Relaxed structures from a DFT study of the reaction Be (adatom) + Al (top layer) → Be (top layer) + Al (adatom) (an adatom's exchange into the top layer) on clean AlAs(110)

They can include metastable forms and reference structures, such as a clean host or a free molecule. Learned potentials proposed many of the starting structures, and made any amorphous part.

A slab (Al30As30BeH12), relaxed in r2SCAN+rVV10 with the first 24 atoms held:
73
Lattice="12.0183 0 0 0 11.331 0 0 0 22.5" pbc="T T F"
H 0 0.912 6
H 4.006 0.912 6
H 8.012 0.912 6
H 2.003 3.366 6.041
H 6.009 3.366 6.041
H 10.015 3.366 6.041
H 0 6.578 6
H 4.006 6.578 6
H 8.012 6.578 6
H 2.003 9.031 6.041
H 6.009 9.031 6.041
H 10.015 9.031 6.041
Al 0 0 7.29
Al 4.006 0 7.29
Al 8.012 0 7.29
As 2.003 4.249 7.29
As 6.009 4.249 7.29
As 10.015 4.249 7.29
Al 0 5.665 7.29
Al 4.006 5.665 7.29
Al 8.012 5.665 7.29
As 2.003 9.915 7.29
As 6.009 9.915 7.29
As 10.015 9.915 7.29
Al 6.01 2.706 9.22
As 0 1.34 9.319
As 3.995 1.34 9.33
As 8.023 1.339 9.33
Al 1.994 2.761 9.266
Al 10.025 2.761 9.266
As 0 7 9.319
As 4.007 7.014 9.309
As 8.012 7.013 9.31
Al 1.996 8.422 9.263
Al 6.009 8.425 9.267
Al 10.022 8.421 9.263
As 1.991 4.128 11.314
As 10.028 4.128 11.314
As 6.008 4.155 11.295
Al 0 5.574 11.3
Al 3.958 5.57 11.268
Al 8.06 5.569 11.269
As 1.998 9.814 11.287
As 6.009 9.822 11.29
As 10.02 9.814 11.287
Al 0 11.241 11.3
Al 4 11.231 11.306
Al 8.019 11.231 11.306
As 0 1.319 13.304
As 3.981 1.316 13.313
As 8.037 1.316 13.314
Be 6.019 5.266 13.321
As 0 7.013 13.284
As 4.043 7.021 13.259
As 7.975 7.02 13.26
Al 6.01 2.67 13.384
Al 1.988 2.775 13.408
Al 10.03 2.775 13.408
Al 1.966 8.509 13.395
Al 6.009 8.544 13.409
Al 10.051 8.509 13.394
Al 0.001 5.106 14.767
Al 3.87 5.139 14.765
Al 8.153 5.135 14.764
Al 0 10.734 14.787
Al 3.997 10.724 14.795
Al 8.02 10.722 14.793
As 6.01 4.179 15.378
As 1.967 3.962 15.564
As 10.056 3.961 15.566
As 1.998 9.628 15.566
As 6.008 9.649 15.578
As 10.019 9.627 15.565

A slab (Al30As30BeH12), relaxed in r2SCAN+rVV10 with the first 24 atoms held:
73
Lattice="12.0183 0 0 0 11.331 0 0 0 22.5" pbc="T T F"
H 0 0.912 6
H 4.006 0.912 6
H 8.012 0.912 6
H 2.003 3.366 6.041
H 6.009 3.366 6.041
H 10.015 3.366 6.041
H 0 6.578 6
H 4.006 6.578 6
H 8.012 6.578 6
H 2.003 9.031 6.041
H 6.009 9.031 6.041
H 10.015 9.031 6.041
Al 0 0 7.29
Al 4.006 0 7.29
Al 8.012 0 7.29
As 2.003 4.249 7.29
As 6.009 4.249 7.29
As 10.015 4.249 7.29
Al 0 5.665 7.29
Al 4.006 5.665 7.29
Al 8.012 5.665 7.29
As 2.003 9.915 7.29
As 6.009 9.915 7.29
As 10.015 9.915 7.29
As 4.006 1.348 9.325
As 8.021 1.334 9.327
As 12.01 1.334 9.326
Al 1.992 2.749 9.255
Al 6.02 2.749 9.256
Al 10.015 2.762 9.27
As 4.006 7.024 9.301
As 8.017 7.014 9.315
As 12.014 7.014 9.315
Al 1.999 8.425 9.264
Al 6.014 8.425 9.264
Al 10.015 8.429 9.268
As 10.015 4.139 11.313
As 2.002 4.188 11.254
As 6.009 4.189 11.253
Al 4.006 5.59 11.266
Al 8.03 5.591 11.296
Al 12 5.59 11.294
As 1.989 9.816 11.306
As 6.023 9.815 11.306
As 10.016 9.775 11.331
Al 4.007 11.197 11.252
Al 8.028 11.226 11.3
Al 12.002 11.227 11.298
As 4.006 7.121 13.188
As 0.007 1.316 13.307
As 4.011 1.337 13.307
As 8.006 1.314 13.309
Al 1.927 2.849 13.297
Al 6.094 2.857 13.301
As 0.017 6.963 13.329
As 7.996 6.963 13.331
Al 10.014 2.752 13.397
Al 10.015 8.395 13.436
Al 1.963 8.475 13.403
Al 6.05 8.474 13.404
Al 8.03 4.898 14.618
Al 11.996 4.91 14.631
Be 4.009 2.96 14.837
Al 4.004 5.363 14.76
Al 4.006 10.702 14.796
Al 8.019 10.751 14.812
Al 12.012 10.755 14.813
As 10.015 3.898 15.585
As 2.129 4.014 15.567
As 5.878 4.017 15.576
As 1.992 9.639 15.564
As 6.02 9.638 15.565
As 10.016 9.635 15.558

A slab (Al30As30BeH12), relaxed in r2SCAN+rVV10 with the first 24 atoms held:
73
Lattice="12.0183 0 0 0 11.331 0 0 0 22.5" pbc="T T F"
H 0 0.912 6
H 4.006 0.912 6
H 8.012 0.912 6
H 2.003 3.366 6.041
H 6.009 3.366 6.041
H 10.015 3.366 6.041
H 0 6.578 6
H 4.006 6.578 6
H 8.012 6.578 6
H 2.003 9.031 6.041
H 6.009 9.031 6.041
H 10.015 9.031 6.041
Al 0 0 7.29
Al 4.006 0 7.29
Al 8.012 0 7.29
As 2.003 4.249 7.29
As 6.009 4.249 7.29
As 10.015 4.249 7.29
Al 0 5.665 7.29
Al 4.006 5.665 7.29
Al 8.012 5.665 7.29
As 2.003 9.915 7.29
As 6.009 9.915 7.29
As 10.015 9.915 7.29
As 8.021 1.345 9.324
As 12.009 1.345 9.324
As 4.006 1.37 9.296
Al 1.987 2.763 9.27
Al 6.025 2.763 9.27
Al 10.015 2.769 9.278
As 4.006 7.006 9.303
As 8.021 7.005 9.329
As 12.009 7.005 9.329
Al 2.001 8.417 9.255
Al 6.011 8.417 9.255
Al 10.015 8.433 9.274
Al 4.006 5.531 11.24
As 1.982 4.141 11.304
As 6.031 4.141 11.304
As 10.015 4.11 11.348
Al 8.024 5.571 11.307
Al 12.007 5.571 11.307
As 10.015 9.837 11.314
As 2.003 9.859 11.258
As 6.009 9.86 11.258
Al 4.006 11.292 11.266
Al 8.014 11.273 11.317
Al 12.016 11.273 11.318
As 4.006 1.473 13.233
As 4.006 6.94 13.192
Al 2.058 8.388 13.229
Al 5.954 8.388 13.229
As 0.011 7.019 13.309
As 8 7.019 13.309
Al 10.015 8.411 13.349
As 0.052 1.321 13.38
As 7.96 1.321 13.38
Al 10.015 2.726 13.456
Al 2.006 2.894 13.467
Al 6.006 2.895 13.468
Al 4.005 10.978 14.738
Al 0.03 5.172 14.901
Al 7.984 5.171 14.9
Al 8.023 10.753 14.889
Al 12.008 10.752 14.889
Al 4.007 5.729 15.401
As 2.145 9.625 15.425
As 5.867 9.626 15.425
As 10.016 4.025 15.529
As 2.062 4.133 15.564
As 5.951 4.132 15.561
As 10.015 9.557 15.559
Be 4.011 8.027 15.91

A slab (Al30As30BeH12), relaxed in r2SCAN+rVV10 with the first 24 atoms held:
73
Lattice="12.0183 0 0 0 11.331 0 0 0 22.5" pbc="T T F"
H 0 0.912 6
H 4.006 0.912 6
H 8.012 0.912 6
H 2.003 3.366 6.041
H 6.009 3.366 6.041
H 10.015 3.366 6.041
H 0 6.578 6
H 4.006 6.578 6
H 8.012 6.578 6
H 2.003 9.031 6.041
H 6.009 9.031 6.041
H 10.015 9.031 6.041
Al 0 0 7.29
Al 4.006 0 7.29
Al 8.012 0 7.29
As 2.003 4.249 7.29
As 6.009 4.249 7.29
As 10.015 4.249 7.29
Al 0 5.665 7.29
Al 4.006 5.665 7.29
Al 8.012 5.665 7.29
As 2.003 9.915 7.29
As 6.009 9.915 7.29
As 10.015 9.915 7.29
Al 2.002 8.414 9.246
As 4.014 1.349 9.318
As 8.007 1.348 9.318
As 12.017 1.362 9.306
Al 2.011 2.763 9.27
Al 6.009 2.768 9.273
Al 10.006 2.764 9.272
As 0 7.006 9.308
As 4.012 7.008 9.328
As 8.009 7.003 9.327
Al 6.014 8.428 9.272
Al 10.015 8.419 9.263
As 2.007 9.87 11.237
As 2.008 4.137 11.307
As 6 4.13 11.325
As 10.001 4.144 11.309
Al 12.012 5.548 11.259
Al 4.004 5.572 11.303
Al 8.004 5.571 11.304
As 6.026 9.832 11.308
As 10.015 9.838 11.285
Al 4.028 11.261 11.295
Al 8.026 11.281 11.311
Al 12.003 11.281 11.279
As 12.003 6.96 13.223
Al 1.949 8.383 13.178
As 3.973 1.318 13.339
As 8.051 1.382 13.338
As 12.007 1.412 13.28
As 3.992 7.012 13.312
As 8.017 7.018 13.303
Al 10.04 8.416 13.317
Al 1.999 2.833 13.437
Al 6.008 2.758 13.421
Al 6.006 8.416 13.351
Al 10.04 2.897 13.473
Al 7.983 10.831 14.845
Al 11.861 10.9 14.787
Al 4.018 5.141 14.882
Al 8.081 5.187 14.897
Al 4.063 10.778 14.855
Al 0.129 5.651 15.372
As 1.882 9.691 15.357
As 2.019 4.028 15.534
As 6.052 4.02 15.517
As 6.016 9.592 15.539
As 9.981 9.621 15.501
As 10.124 4.16 15.576
Be 0.87 7.78 15.979

A slab (Al30As30BeH12), relaxed in r2SCAN+rVV10 with the first 24 atoms held:
73
Lattice="12.0183 0 0 0 11.331 0 0 0 22.5" pbc="T T F"
H 0 0.912 6
H 4.006 0.912 6
H 8.012 0.912 6
H 2.003 3.366 6.041
H 6.009 3.366 6.041
H 10.015 3.366 6.041
H 0 6.578 6
H 4.006 6.578 6
H 8.012 6.578 6
H 2.003 9.031 6.041
H 6.009 9.031 6.041
H 10.015 9.031 6.041
Al 0 0 7.29
Al 4.006 0 7.29
Al 8.012 0 7.29
As 2.003 4.249 7.29
As 6.009 4.249 7.29
As 10.015 4.249 7.29
Al 0 5.665 7.29
Al 4.006 5.665 7.29
Al 8.012 5.665 7.29
As 2.003 9.915 7.29
As 6.009 9.915 7.29
As 10.015 9.915 7.29
As 4.009 1.347 9.319
As 8.01 1.347 9.319
As 0 1.362 9.301
Al 2.01 2.766 9.267
Al 6.009 2.765 9.272
Al 10.009 2.765 9.267
As 0 7 9.331
As 4.012 7.009 9.322
As 8.007 7.009 9.321
Al 2.002 8.417 9.256
Al 6.009 8.431 9.27
Al 10.016 8.417 9.256
As 2.018 4.144 11.301
As 6.009 4.128 11.323
As 10 4.144 11.301
Al 0 5.54 11.293
Al 4.014 5.576 11.295
Al 8.005 5.576 11.295
As 1.998 9.844 11.266
As 6.009 9.838 11.303
As 10.02 9.843 11.267
Al 0 11.279 11.273
Al 4.005 11.267 11.305
Al 8.014 11.267 11.305
As 0 1.432 13.25
As 3.973 1.347 13.339
As 8.045 1.347 13.34
As 0 6.938 13.321
As 4.006 7.018 13.295
As 8.012 7.018 13.296
Al 1.975 8.394 13.259
Al 6.009 8.424 13.346
Al 10.043 8.394 13.261
Al 6.009 2.757 13.424
Al 1.998 2.867 13.445
Al 10.02 2.866 13.445
Al 4.041 10.794 14.85
Al 12.017 10.929 14.761
Al 3.954 5.156 14.863
Al 8.064 5.156 14.864
Be 0 5.28 14.898
Al 7.978 10.795 14.851
As 1.935 9.654 15.424
As 10.083 9.653 15.426
As 6.009 4.034 15.51
As 1.872 4.167 15.487
As 10.147 4.167 15.487
As 6.009 9.59 15.539
Al 0.008 7.621 16.112
